Relaxed structures from a DFT study of interstitial O near the interface of SiO2 on Si3N4

They can include metastable forms and reference structures, such as a clean host or a free molecule. Learned potentials proposed many of the starting structures, and made any amorphous part.

A periodic cell (H11N81O76Si97), relaxed in HSE06:
265
Lattice="11.3 0 0 0 11.3 0 0.0291 0.0511 25.4063" pbc="T T T"
O 6.298 10.123 0.138
Si 6.861 8.602 0.244
N 1.788 6.444 0.349
Si 3.215 9.706 0.305
O 10.49 10.567 0.343
O 9.014 5.871 0.378
N 10.718 7.85 0.452
Si 9.638 2.234 0.705
O 4.991 5.899 0.799
N 4.19 8.345 0.811
N 1.676 9.248 0.878
O 11.089 2.93 0.95
Si 1.157 2.005 1.082
Si 6.126 4.781 1.092
N 3.777 11.124 1.086
N 8.304 3.08 1.299
Si 3.482 3.815 1.342
Si 5.509 10.893 1.283
Si 10.01 6.598 1.422
N 6.27 1.018 1.625
O 2.556 2.53 1.704
N 5.092 3.497 1.736
N 9.266 0.859 1.841
N 6.622 7.945 1.829
Si 10.62 11.114 1.899
N 11.206 5.497 2.016
Si 1.526 6.119 1.974
Si 7.777 1.582 2.083
N 0.676 0.868 2.232
N 2.718 4.952 2.344
N 7.11 5.269 2.436
Si 5.029 8.4 2.373
Si 1.306 9.182 2.576
Si 5.522 2.138 2.728
Si 8.035 3.88 2.805
N 5.203 10.039 2.799
N 9.148 7.1 2.901
H 10.276 9.036 2.941
N 10.985 9.757 2.864
Si 3.757 11.006 2.884
Si 7.393 6.911 2.956
N 1.477 7.533 3.075
N 7.078 2.531 3.415
Si 10.978 4.614 3.47
H 3.623 6.871 3.473
N 2.383 10.174 3.514
N 4.309 1.251 3.636
N 9.486 3.847 3.744
N 4.399 7.476 3.688
Si 0.705 1.688 3.837
N 0.871 3.418 3.751
Si 2.376 4.229 3.853
H 9.73 1.889 4.108
N 10.458 1.282 4.447
Si 9.653 6.719 4.538
N 11.158 5.999 4.649
N 6.821 7.378 4.576
N 2.409 5.659 4.729
Si 1.344 6.915 4.721
N 1.961 1.137 4.902
N 3.431 3.519 4.995
Si 3.525 1.855 5.104
N 8.433 5.56 5.114
Si 1.89 10.714 5.097
H 7.412 2.459 5.197
Si 5.24 7.203 5.156
Si 9.02 4.024 5.455
N 0.322 10.417 5.672
Si 10.277 0.311 5.778
N 9.259 7.785 5.844
Si 7.781 6.854 5.919
N 8.054 2.714 5.956
Si 3.308 4.987 5.957
N 4.866 5.665 6.017
N 1.862 7.701 6.2
N 3.07 10.147 6.24
H 10.845 5.002 6.349
N 8.914 10.687 6.273
H 5.549 10.664 6.439
N 5.064 8.276 6.546
N 10.173 4.303 6.64
N 4.179 1.534 6.68
Si 3.356 8.528 6.786
Si 9.291 9.092 6.89
Si 4.276 11.134 6.976
N 10.726 0.858 7.311
N 2.283 5.181 7.365
Si 5.789 5.279 7.431
N 6.999 6.561 7.393
Si 0.352 10.65 7.377
Si 7.463 2.496 7.546
N 6.06 3.553 7.647
Si 1.833 6.804 7.733
N 7.693 9.168 7.737
Si 7.976 10.904 7.748
Si 6.327 8.143 7.844
N 6.791 0.879 7.914
N 10.755 9.296 7.946
N 1.628 0.223 8.137
Si 4.676 2.554 8.077
Si 10.251 3.803 8.23
N 0.585 3.168 8.256
N 3.166 7.707 8.317
Si 0.527 1.507 8.401
N 8.923 2.728 8.493
Si 1.954 4.074 8.616
N 4.208 10.858 8.703
N 4.903 5.558 8.848
N 3.264 3.099 8.864
N 0.586 6.97 8.928
Si 5.659 0.385 9.233
N 8.875 11.179 9.185
Si 0.241 8.622 9.294
Si 4.3 7.037 9.43
Si 2.587 10.992 9.432
N 5.624 8.161 9.455
Si 9.404 1.478 9.571
N 10.215 4.875 9.565
H 5.275 5.004 9.609
N 5.091 1.874 9.701
N 1.688 9.57 9.864
N 11.082 1.29 9.957
N 1.699 4.844 10.143
H 9.364 4.859 10.106
Si 0.239 5.757 10.177
N 6.469 10.668 10.293
Si 3.562 2.32 10.401
N 2.402 1.024 10.662
Si 8.051 11.208 10.674
Si 5.883 9.153 10.834
N 10.896 8.708 10.88
N 8.436 1.607 10.965
N 3.849 6.521 11.016
H 8.783 7.071 11.024
Si 2.918 5.051 11.322
Si 0.641 0.9 11.361
Si 1.156 9.251 11.46
N 3.677 3.514 11.683
Si 9.961 7.563 11.75
N 11.156 6.278 11.803
O 7.069 8.78 11.916
N 4.491 9.177 11.899
N 8.715 10.803 12.23
Si 3.755 7.659 12.303
N 0.915 10.72 12.259
N 2.031 8.06 12.401
Si 9.077 1.221 12.483
N 10.784 1.659 12.579
O 2.217 5.46 12.739
O 5.648 4.772 12.898
Si 1.134 6.649 12.894
Si 7.454 9.976 12.994
N 6.09 11.095 13.024
Si 4.54 3.597 13.218
N 9.613 8.176 13.31
Si 4.633 10.236 13.303
H 10.205 8.971 13.526
O 3.249 11.04 13.513
O 8.018 1.696 13.648
O 5.369 2.282 13.624
N 4.638 7.066 13.741
Si 1.67 10.784 13.781
Si 6.493 1.184 13.948
Si 6.003 5.994 13.901
O 7.442 6.79 13.897
Si 0.138 2.004 14.097
O 1.079 3.312 14.183
O 1.085 0.764 14.532
O 3.572 3.923 14.519
O 0.781 6.902 14.463
Si 8.419 7.964 14.514
O 1.261 9.492 14.648
N 7.607 9.479 14.638
N 4.902 9.55 14.876
O 10.276 2.135 15.193
Si 4.487 7.948 15.223
Si 2.202 3.581 15.335
O 6.167 5.192 15.31
Si 1.437 8.072 15.39
O 6.409 0.555 15.459
Si 6.32 10.213 15.612
O 2.976 7.76 15.719
O 9.101 7.755 15.963
O 2.425 2.219 16.189
O 1.541 4.649 16.409
O 5.513 7.381 16.365
Si 6.263 5.974 16.716
Si 10.352 1.959 16.79
O 0.753 8.161 16.846
O 2.415 10.901 16.78
O 10.408 5.754 16.892
O 0.216 0.917 17.199
Si 1.82 1.1 17.191
O 8.879 1.537 17.219
O 6.225 9.946 17.215
O 7.747 6.143 17.34
Si 9.234 6.791 17.251
Si 0.238 4.733 17.418
O 10.791 3.32 17.5
O 5.467 5.075 17.754
O 2.374 10.081 17.952
Si 1.197 8.951 18.187
O 4.756 2.75 18.42
O 2.35 1.546 18.644
Si 8.047 1.764 18.571
O 7.338 3.222 18.575
Si 5.911 10.735 18.6
O 6.938 0.646 18.694
Si 5.863 3.875 18.746
O 9.603 7.479 18.683
O 4.478 0.139 18.756
O 11.12 9.585 18.755
O 0.595 5.108 18.943
Si 3.89 1.586 19.127
O 1.926 8.002 19.266
Si 9.968 8.793 19.576
O 9.077 1.494 19.776
O 8.583 9.571 19.802
O 6.069 9.785 19.909
O 5.815 4.573 20.195
O 3.835 6.428 20.283
Si 0.727 4.843 20.537
Si 2.478 7.265 20.596
O 3.917 1.992 20.685
O 1.833 3.673 20.705
Si 7.372 9.795 20.868
Si 4.874 5.498 21.123
O 1.331 6.237 21.125
O 10.59 8.678 21.082
Si 8.96 0.932 21.287
O 10.627 4.409 21.282
Si 3.127 3.128 21.51
O 7.653 11.272 21.522
O 10.232 11.301 21.629
O 2.856 8.359 21.738
O 4.023 4.402 21.963
O 5.801 6.436 22.029
O 7.254 8.643 22.001
O 8.935 2.321 22.121
Si 10.838 9.901 22.151
O 1.12 10.204 22.354
Si 10.024 3.47 22.497
O 2.641 2.375 22.826
Si 6.811 7.347 22.89
O 11.274 2.621 23.043
Si 2.182 9.151 22.967
O 8.103 6.455 23.301
O 10.136 9.426 23.52
Si 1.406 2.882 23.701
O 9.326 4.289 23.709
O 1.456 4.559 23.762
O 1.26 8.112 23.805
O 3.668 6.504 24.015
O 3.213 9.785 24.058
N 6.106 7.755 24.397
Si 8.337 5.33 24.454
Si 2.531 5.465 24.591
H 9.541 1.794 24.744
O 1.514 1.842 24.938
O 6.921 4.743 25.033
Si 4.698 7.137 25.138
Si 9.955 9.246 25.108
O 3.353 4.206 25.2
Si 1.07 7.966 25.395
O 8.436 8.86 25.363

A periodic cell (H11N81O76Si97), relaxed in HSE06:
265
Lattice="11.3 0 0 0 11.3 0 0.0291 0.0511 25.4063" pbc="T T T"
O 6.308 10.121 0.142
Si 6.877 8.602 0.241
N 1.793 6.431 0.342
Si 3.228 9.701 0.313
O 10.504 10.56 0.327
O 9.022 5.863 0.397
N 10.724 7.845 0.442
Si 9.647 2.229 0.702
O 5.003 5.897 0.801
N 4.202 8.338 0.811
O 11.101 2.921 0.947
N 1.689 9.239 0.88
Si 1.167 1.995 1.09
Si 6.136 4.779 1.097
N 3.787 11.119 1.094
N 8.316 3.076 1.301
Si 5.519 10.888 1.288
Si 3.494 3.806 1.35
Si 10.022 6.601 1.427
N 6.28 1.014 1.63
O 2.564 2.524 1.715
N 5.103 3.493 1.745
N 9.274 0.849 1.832
N 6.639 7.944 1.827
Si 10.627 11.104 1.887
N 11.216 5.495 2.02
Si 1.536 6.113 1.972
Si 7.788 1.577 2.082
N 0.681 0.859 2.236
N 2.727 4.948 2.345
N 7.119 5.266 2.441
Si 5.043 8.394 2.371
Si 1.315 9.178 2.576
Si 5.533 2.133 2.735
Si 8.045 3.877 2.806
N 5.213 10.032 2.802
N 9.158 7.102 2.905
H 10.283 9.027 2.933
N 10.991 9.749 2.856
Si 3.767 10.999 2.891
Si 7.404 6.909 2.958
N 1.486 7.529 3.073
N 7.091 2.526 3.417
Si 10.984 4.615 3.474
H 3.631 6.866 3.467
N 2.39 10.169 3.517
N 4.32 1.245 3.643
N 9.492 3.849 3.748
N 4.409 7.469 3.683
Si 0.707 1.685 3.837
N 0.875 3.416 3.751
Si 2.381 4.226 3.854
H 9.735 1.902 4.111
N 10.458 1.284 4.444
Si 9.659 6.72 4.542
N 6.825 7.379 4.577
N 2.414 5.657 4.729
N 11.164 5.998 4.653
Si 1.35 6.913 4.72
N 1.965 1.136 4.901
N 3.435 3.517 4.997
Si 3.528 1.853 5.104
N 8.437 5.562 5.116
Si 1.892 10.713 5.097
H 7.419 2.46 5.194
Si 5.244 7.202 5.155
Si 9.023 4.027 5.458
N 0.321 10.419 5.667
Si 10.274 0.313 5.773
N 9.263 7.786 5.847
Si 7.784 6.856 5.921
N 8.056 2.717 5.956
Si 3.311 4.986 5.958
N 4.868 5.665 6.018
N 1.864 7.7 6.2
N 3.069 10.146 6.242
N 8.912 10.688 6.267
H 10.848 5.004 6.353
H 5.548 10.665 6.437
N 5.063 8.275 6.545
N 10.174 4.307 6.644
N 4.179 1.535 6.683
Si 3.357 8.526 6.789
Si 9.29 9.095 6.889
Si 4.275 11.135 6.975
N 10.723 0.862 7.306
N 2.283 5.181 7.365
Si 5.79 5.281 7.432
N 7 6.563 7.395
Si 0.35 10.654 7.371
Si 7.462 2.5 7.544
N 6.06 3.554 7.647
Si 1.832 6.803 7.733
N 7.689 9.17 7.732
Si 7.971 10.905 7.74
Si 6.324 8.144 7.844
N 6.789 0.882 7.911
N 10.755 9.3 7.941
N 1.628 0.229 8.127
Si 4.675 2.558 8.079
Si 10.251 3.807 8.235
N 0.585 3.173 8.26
N 3.165 7.703 8.319
Si 0.526 1.511 8.393
N 8.923 2.731 8.491
Si 1.955 4.079 8.62
N 4.207 10.861 8.702
N 4.905 5.558 8.85
N 3.266 3.107 8.867
N 0.583 6.972 8.927
Si 5.656 0.389 9.23
N 8.872 11.175 9.175
Si 0.241 8.626 9.288
Si 4.299 7.033 9.435
Si 2.585 10.998 9.424
N 5.617 8.164 9.455
Si 9.401 1.474 9.561
N 10.216 4.877 9.57
H 5.276 5.002 9.61
N 5.09 1.877 9.702
N 11.078 1.288 9.948
N 1.687 9.576 9.852
N 1.702 4.852 10.147
H 9.366 4.858 10.113
Si 0.239 5.762 10.181
N 6.463 10.668 10.287
Si 3.561 2.325 10.403
N 2.397 1.031 10.65
Si 8.047 11.204 10.663
Si 5.867 9.159 10.832
N 10.899 8.715 10.875
N 8.429 1.603 10.952
N 3.862 6.517 11.027
H 8.789 7.077 11
Si 0.639 0.901 11.348
Si 2.918 5.053 11.331
Si 1.163 9.251 11.45
N 3.67 3.513 11.692
Si 9.96 7.569 11.738
N 11.151 6.281 11.809
O 7.053 8.777 11.909
N 4.476 9.19 11.906
N 0.937 10.726 12.248
N 8.703 10.799 12.221
Si 3.757 7.661 12.31
N 2.03 8.045 12.368
Si 9.067 1.216 12.469
N 10.776 1.646 12.566
O 2.212 5.454 12.75
O 5.618 4.775 12.935
Si 1.135 6.654 12.896
Si 7.435 9.979 12.981
N 6.081 11.099 13.015
Si 4.52 3.588 13.236
N 9.595 8.193 13.288
Si 4.615 10.265 13.301
H 10.166 9.007 13.487
O 3.279 11.165 13.481
O 8.008 1.694 13.632
O 5.368 2.281 13.615
N 4.634 7.079 13.76
Si 1.712 10.826 13.755
Si 6.487 1.185 13.939
Si 5.994 5.997 13.928
O 7.439 6.786 13.899
Si 0.098 1.964 14.102
O 1.094 3.227 14.202
O 0.807 6.936 14.469
Si 8.403 7.981 14.494
O 0.983 0.689 14.572
O 3.558 3.87 14.554
O 1.5 9.488 14.588
N 7.566 9.48 14.621
N 4.848 9.574 14.888
O 10.196 2.154 15.144
Si 4.487 7.951 15.25
O 6.178 5.203 15.343
Si 2.205 3.462 15.372
Si 1.491 8.097 15.387
O 6.393 0.561 15.45
Si 6.294 10.221 15.606
O 2.996 7.697 15.801
O 9.117 7.828 15.928
O 2.458 2.066 16.18
O 5.572 7.413 16.358
O 1.504 4.487 16.464
Si 10.192 2.113 16.749
Si 6.33 6.009 16.734
O 0.724 8.42 16.762
O 10.585 5.98 16.897
O 8.778 1.53 17.193
Si 9.306 6.896 17.228
O 6.217 9.966 17.213
O 1.893 10.799 17.17
Si 1.715 1.11 17.273
O 0.119 1.243 17.29
O 7.84 6.178 17.311
O 10.414 3.562 17.369
Si 0.188 4.758 17.419
O 5.543 5.143 17.811
Si 1.147 9.539 17.857
O 4.754 2.777 18.408
Si 8.003 1.762 18.579
O 7.341 3.238 18.587
O 9.649 7.63 18.635
Si 5.87 10.742 18.597
O 4.408 0.124 18.689
O 6.854 0.686 18.73
O 2.34 1.616 18.671
O 11.075 9.85 18.663
Si 5.872 3.89 18.761
O 2.357 8.98 18.845
O 0.57 4.97 18.969
Si 3.89 1.601 19.107
O 1.794 7.755 19.341
Si 10.024 8.94 19.512
O 9.043 1.476 19.772
O 8.599 9.634 19.809
O 6.06 9.801 19.909
O 5.826 4.517 20.239
O 3.871 6.372 20.384
Si 0.736 4.76 20.561
O 3.961 1.959 20.68
O 1.862 3.614 20.736
Si 2.504 7.17 20.709
Si 7.373 9.8 20.863
O 10.68 8.783 20.998
Si 4.912 5.428 21.198
O 1.345 6.14 21.183
Si 8.945 0.932 21.293
O 10.634 4.356 21.305
Si 3.158 3.066 21.534
O 10.245 0.043 21.645
O 7.648 11.264 21.551
O 2.86 8.34 21.767
O 4.056 4.327 22.026
O 7.254 8.619 21.972
O 8.919 2.317 22.131
O 5.854 6.365 22.084
Si 10.874 9.944 22.138
O 1.153 10.241 22.378
Si 10.024 3.44 22.526
O 2.644 2.302 22.834
Si 6.843 7.337 22.899
Si 2.194 9.166 22.981
O 11.273 2.588 23.074
O 8.148 6.47 23.326
O 10.16 9.418 23.488
Si 1.418 2.841 23.707
O 9.335 4.275 23.731
O 1.482 4.518 23.766
O 1.267 8.123 23.808
O 3.678 6.489 24.015
O 3.235 9.786 24.067
N 6.119 7.754 24.396
Si 8.353 5.327 24.469
Si 2.544 5.442 24.593
H 9.545 1.788 24.743
O 1.532 1.813 24.952
O 6.932 4.744 25.037
Si 4.71 7.131 25.135
Si 9.97 9.241 25.081
O 3.375 4.194 25.207
O 8.447 8.865 25.334
Si 1.08 7.959 25.396

A periodic cell (H11N81O76Si97, charge -1, net moment 1 μB), relaxed in HSE06:
265
Lattice="11.3 0 0 0 11.3 0 0.0291 0.0511 25.4063" pbc="T T T"
O 6.31 10.15 0.158
N 1.799 6.498 0.343
Si 6.884 8.632 0.26
Si 3.24 9.736 0.327
O 9.015 5.914 0.397
N 10.732 7.9 0.442
O 10.51 10.619 0.376
Si 9.643 2.265 0.708
O 4.995 5.929 0.82
N 4.199 8.372 0.849
N 1.692 9.29 0.886
O 11.089 2.965 0.97
Si 1.164 2.047 1.076
Si 6.138 4.816 1.091
N 3.796 11.156 1.109
N 8.304 3.108 1.298
Si 3.492 3.856 1.328
Si 5.525 10.919 1.302
Si 10.027 6.648 1.414
N 6.281 1.048 1.635
O 2.566 2.571 1.699
N 5.099 3.527 1.732
N 9.278 0.899 1.867
N 6.641 7.981 1.851
Si 10.634 11.155 1.92
N 11.219 5.535 2.009
Si 1.537 6.16 1.962
Si 7.785 1.614 2.091
N 0.694 0.908 2.238
N 2.724 4.988 2.335
N 7.119 5.299 2.442
Si 5.048 8.43 2.392
Si 1.317 9.213 2.575
Si 5.527 2.172 2.727
Si 8.043 3.911 2.801
N 5.221 10.069 2.822
N 9.164 7.126 2.909
N 11.001 9.793 2.882
Si 3.772 11.032 2.894
Si 7.41 6.937 2.96
H 10.29 9.073 2.952
N 1.487 7.563 3.077
N 7.081 2.568 3.42
Si 10.99 4.638 3.453
H 3.634 6.9 3.472
N 2.396 10.2 3.517
N 4.319 1.279 3.638
N 0.883 3.445 3.747
N 9.5 3.866 3.732
N 4.411 7.499 3.699
Si 0.718 1.716 3.838
Si 2.389 4.255 3.839
H 9.737 1.886 4.09
N 10.473 1.306 4.458
Si 9.665 6.727 4.538
N 11.171 6.01 4.647
N 6.833 7.386 4.586
N 2.426 5.679 4.725
Si 1.354 6.93 4.713
N 1.967 1.157 4.909
N 3.441 3.535 4.982
Si 3.532 1.873 5.1
N 8.449 5.563 5.119
Si 1.896 10.731 5.095
H 7.417 2.476 5.189
Si 5.251 7.21 5.159
Si 9.036 4.024 5.445
N 0.328 10.428 5.663
Si 10.282 0.319 5.776
N 9.269 7.785 5.847
N 8.063 2.719 5.949
Si 3.319 4.994 5.948
Si 7.792 6.854 5.923
N 4.878 5.668 6.014
N 1.864 7.705 6.2
N 3.071 10.148 6.236
H 10.87 4.981 6.346
N 8.917 10.69 6.265
H 5.552 10.673 6.407
N 5.067 8.28 6.547
N 10.192 4.285 6.63
N 4.184 1.539 6.675
Si 3.358 8.527 6.786
Si 9.292 9.094 6.884
Si 4.282 11.136 6.959
N 10.726 0.852 7.317
N 2.288 5.166 7.354
Si 5.801 5.272 7.424
N 7.006 6.559 7.395
Si 0.355 10.646 7.367
Si 7.47 2.49 7.537
N 6.067 3.545 7.641
Si 1.838 6.788 7.718
N 7.691 9.167 7.725
Si 7.975 10.9 7.739
Si 6.325 8.139 7.841
N 6.792 0.875 7.902
N 10.76 9.29 7.925
N 1.631 0.213 8.127
Si 4.679 2.552 8.077
Si 10.258 3.784 8.221
N 0.59 3.152 8.256
N 3.171 7.684 8.307
Si 0.531 1.492 8.408
N 8.928 2.712 8.49
Si 1.959 4.062 8.61
N 4.213 10.849 8.683
N 4.911 5.537 8.838
N 3.264 3.086 8.863
N 0.586 6.948 8.902
Si 5.657 0.379 9.219
N 8.87 11.166 9.178
Si 0.255 8.604 9.258
Si 4.297 7.008 9.423
N 5.61 8.146 9.444
Si 2.592 10.97 9.415
Si 9.405 1.46 9.573
N 10.221 4.857 9.552
H 5.273 4.978 9.599
N 5.088 1.863 9.696
N 1.701 9.543 9.832
N 11.084 1.268 9.963
N 1.702 4.83 10.135
H 9.367 4.854 10.087
Si 0.245 5.739 10.164
N 6.458 10.655 10.273
Si 3.548 2.288 10.396
N 2.4 0.985 10.646
Si 8.039 11.188 10.667
N 10.908 8.693 10.832
Si 5.855 9.146 10.818
H 8.818 7.036 10.872
N 8.436 1.585 10.965
N 3.849 6.479 11.004
Si 2.91 5.009 11.333
Si 0.64 0.853 11.367
Si 1.168 9.21 11.428
N 3.62 3.448 11.697
Si 9.955 7.538 11.658
N 11.15 6.259 11.784
O 7.047 8.752 11.869
N 4.46 9.164 11.882
N 0.946 10.666 12.249
N 8.692 10.77 12.218
Si 3.746 7.63 12.28
N 2.022 8.006 12.351
Si 9.071 1.176 12.482
N 10.778 1.584 12.591
O 2.2 5.411 12.747
O 5.539 4.694 12.861
Si 1.126 6.618 12.895
Si 7.436 9.921 12.975
N 6.083 11.042 13.004
Si 4.486 3.491 13.241
N 9.521 8.183 13.16
Si 4.611 10.22 13.297
H 10.101 8.973 13.414
O 3.265 11.106 13.489
O 5.385 2.208 13.583
O 8.02 1.642 13.652
O 7.394 6.694 13.679
N 4.625 7.032 13.695
Si 5.96 5.924 13.82
Si 1.706 10.725 13.776
Si 6.498 1.117 13.941
Si 0.11 1.862 14.138
O 1.17 3.067 14.202
Si 8.349 7.852 14.353
O 0.798 6.892 14.463
O 0.93 0.546 14.598
O 3.573 3.7 14.601
O 1.531 9.401 14.642
N 7.544 9.368 14.604
N 4.841 9.512 14.87
O 10.253 2.12 15.208
O 6.169 5.136 15.223
Si 4.507 7.879 15.199
O 6.408 0.476 15.44
Si 2.224 3.272 15.434
Si 1.522 7.998 15.432
Si 6.284 10.136 15.618
O 9.131 7.487 15.667
O 3.04 7.571 15.764
O 2.397 1.857 16.259
O 5.626 7.348 16.266
O 1.537 4.374 16.444
Si 6.319 5.906 16.636
Si 10.267 1.976 16.816
O 10.516 5.8 16.907
O 0.852 8.207 16.86
Si 9.248 6.79 17.113
O 8.773 1.563 17.178
O 7.811 6 17.213
O 6.146 9.929 17.227
O 0.094 0.934 17.286
Si 1.698 0.849 17.394
Si 0.234 4.675 17.426
O 10.63 3.353 17.529
O 1.966 10.533 17.485
O 5.457 5.048 17.66
Si 1.232 9.188 18.117
O 9.368 7.874 18.245
O 4.701 2.747 18.404
Si 7.996 1.78 18.565
O 7.278 3.23 18.605
Si 5.894 10.725 18.633
O 6.883 0.665 18.669
O 2.301 1.51 18.745
Si 5.805 3.891 18.72
O 4.438 0.116 18.825
O 11.148 9.534 18.81
O 0.692 5.057 18.905
O 2.199 8.344 19.145
Si 3.858 1.593 19.166
O 9.061 1.511 19.735
Si 10.076 8.588 19.684
O 6.162 9.801 19.93
O 8.728 9.471 20.038
O 5.741 4.659 20.13
O 10.181 6.99 20.125
O 3.909 6.638 20.286
Si 0.752 5.01 20.515
Si 2.541 7.507 20.5
O 3.922 2.091 20.7
O 1.843 3.818 20.76
Si 7.459 9.822 20.923
O 1.417 6.426 20.975
Si 4.876 5.619 21.098
O 10.905 8.964 21.155
Si 8.98 1.033 21.28
O 10.696 4.536 21.32
O 7.697 0.043 21.522
Si 3.139 3.246 21.516
O 10.292 0.229 21.734
O 2.838 8.569 21.707
O 8.932 2.474 22.039
O 4.032 4.528 21.957
O 5.854 6.476 22.033
O 7.206 8.756 22.121
Si 10.931 10.127 22.221
Si 10.049 3.573 22.473
O 1.186 10.475 22.601
O 2.671 2.478 22.838
Si 6.826 7.404 22.915
O 11.269 2.69 23.049
Si 2.203 9.291 22.993
O 8.126 6.523 23.329
O 10.14 9.579 23.542
Si 1.406 2.95 23.686
O 9.349 4.347 23.726
O 1.454 4.629 23.767
O 1.296 8.199 23.797
O 3.688 6.56 24.026
O 3.295 9.812 24.095
N 6.125 7.773 24.439
Si 8.353 5.382 24.457
Si 2.543 5.52 24.581
H 9.553 1.818 24.749
O 1.515 1.91 24.931
O 6.936 4.785 25.039
Si 9.969 9.315 25.104
O 3.362 4.257 25.191
Si 4.709 7.174 25.161
Si 1.084 8.022 25.377
O 8.458 8.908 25.398
